Relaxed surfaces of Zr3Li3S2Se4 (Fddd)

Miller indices refer to the conventional cell with roughly a = 7.5 Å, b = 22.5 Å, c = 10.8 Å. A slab's termination, or an adsorbate's site, needn't be the most stable one. Unless it was free, the lattice is the bulk crystal's, which may come from another functional.

A (001) slab (12 Li, 8 S, 16 Se and 12 Zr atoms), relaxed in r2SCAN:
48
Lattice="7.5003 0 0 -3.7501 11.2818 0 0 0 23.1963" pbc="T T F"
Se 1.86 1.921 7.363
Se 5.583 1.906 7.418
Se -1.833 9.376 7.418
Se 1.89 9.361 7.363
S -1.875 5.641 7.495
S 1.875 5.641 7.507
Li 3.75 0 7.649
Li -0.04 3.812 7.583
Li 3.79 7.47 7.583
Zr 3.69 3.904 7.834
Zr 0.06 7.378 7.834
Zr 0 0 7.855
Li 1.91 1.821 10.009
Li -1.875 5.641 10.028
Li 1.84 9.461 10.009
Zr 1.875 5.641 10.142
Zr 5.67 1.727 10.152
Se -0.004 3.732 10.236
Se 3.754 7.55 10.236
Zr -1.92 9.555 10.152
S 0 0 10.345
S 3.75 0 10.262
Se 3.779 3.729 10.386
Se -0.029 7.553 10.386
Se 1.846 1.912 12.811
Se 1.904 9.37 12.811
S -1.875 5.641 12.851
S 1.875 5.641 12.935
Se 5.629 1.909 12.96
Zr -0.045 3.914 13.044
Zr 3.795 7.368 13.044
Se -1.879 9.372 12.96
Zr 3.75 0 13.054
Li 0 0 13.169
Li 3.715 3.82 13.188
Li 0.035 7.462 13.188
Zr -1.875 5.641 15.341
Zr 1.935 1.737 15.363
Zr 1.815 9.544 15.363
Li 1.875 5.641 15.547
Li 5.665 1.829 15.614
Li -1.915 9.453 15.614
S 0 0 15.702
S 3.75 0 15.689
Se 0.042 3.735 15.778
Se 3.765 3.72 15.833
Se 3.708 7.547 15.778
Se -0.015 7.562 15.833

A (130) slab (24 Li, 16 S, 32 Se and 24 Zr atoms), relaxed in r2SCAN:
96
Lattice="10.8019 0 0 0 15.9327 0 0 0 23.1393" pbc="T T F"
Se 8.169 5.329 7.228
Se 10.734 13.296 7.228
Se 8.195 0.004 7.306
Se 10.709 7.97 7.306
Se 2.652 0.043 7.4
Se 5.449 8.01 7.4
S 5.502 2.645 7.545
S 10.658 2.661 7.535
Se 2.621 5.322 7.461
S 2.599 10.611 7.545
S 8.245 10.628 7.535
Se 5.481 13.288 7.461
Li 2.975 2.685 7.623
Li 5.305 5.254 7.595
Li 5.126 10.652 7.623
Li 2.796 13.22 7.595
Li 5.327 0.057 7.679
Li 2.774 8.023 7.679
Zr 8.012 2.665 7.84
Zr 0.019 5.228 7.827
Zr 0.089 10.632 7.84
Zr 8.083 13.194 7.827
Zr 0.073 0.097 7.905
Zr 8.029 8.063 7.905
Zr 2.624 0.028 10.139
Zr 5.468 2.588 10.138
Zr 5.478 7.994 10.139
Zr 2.633 10.555 10.138
S 5.413 0.013 10.186
Li 8.03 0.024 10.195
Li 0.062 2.594 10.18
Se 2.663 2.702 10.211
Se 5.428 5.308 10.193
Li 0.072 7.99 10.195
S 2.689 7.979 10.186
Li 8.04 10.561 10.18
Se 5.438 10.668 10.211
Se 2.673 13.274 10.193
S 10.766 0.003 10.315
Se 8.205 2.7 10.335
Se 10.684 5.336 10.326
Zr 2.629 5.405 10.269
S 8.138 7.97 10.315
Se 10.698 10.666 10.335
Se 8.219 13.303 10.326
Zr 5.472 13.371 10.269
Li 8.016 5.417 10.398
Li 0.085 13.383 10.398
Li 2.615 7.913 12.741
Li 5.486 15.879 12.741
Se 2.818 0.027 12.814
Se 5.297 2.663 12.804
S 2.737 5.36 12.824
Se 5.283 7.993 12.814
Se 2.804 10.629 12.804
S 5.365 13.326 12.824
Se 8.074 0.055 12.947
Se 0.037 2.661 12.928
Li 5.473 5.339 12.944
Zr 8.03 7.924 12.87
Se 0.027 8.022 12.947
Se 8.064 10.627 12.928
Li 2.629 13.305 12.944
Zr 0.071 15.891 12.87
Li 2.639 2.768 12.959
Zr 8.034 2.775 13.002
Zr 0.077 5.335 13
S 8.09 5.35 12.953
Zr 0.067 10.741 13.002
Li 5.463 10.735 12.959
S 0.012 13.316 12.953
Zr 8.025 13.301 13
Zr 2.628 5.266 15.234
Zr 5.474 13.232 15.234
Zr 2.682 0.135 15.312
Zr 5.49 2.698 15.3
Zr 5.42 8.101 15.312
Zr 2.611 10.664 15.3
Li 8.197 0.109 15.544
Li 10.527 2.677 15.517
Li 8.175 5.306 15.46
Li 10.706 8.075 15.544
Li 8.376 10.644 15.517
Li 10.728 13.272 15.46
S 2.844 2.701 15.604
S 8 2.718 15.594
S 0.101 10.684 15.594
S 5.257 10.668 15.604
Se 0.08 0.041 15.678
Se 0.048 5.32 15.739
Se 8.021 8.007 15.678
Se 8.053 13.286 15.739
Se 5.308 5.359 15.834
Se 2.794 13.325 15.834
Se 5.333 0.034 15.911
Se 2.768 8 15.911
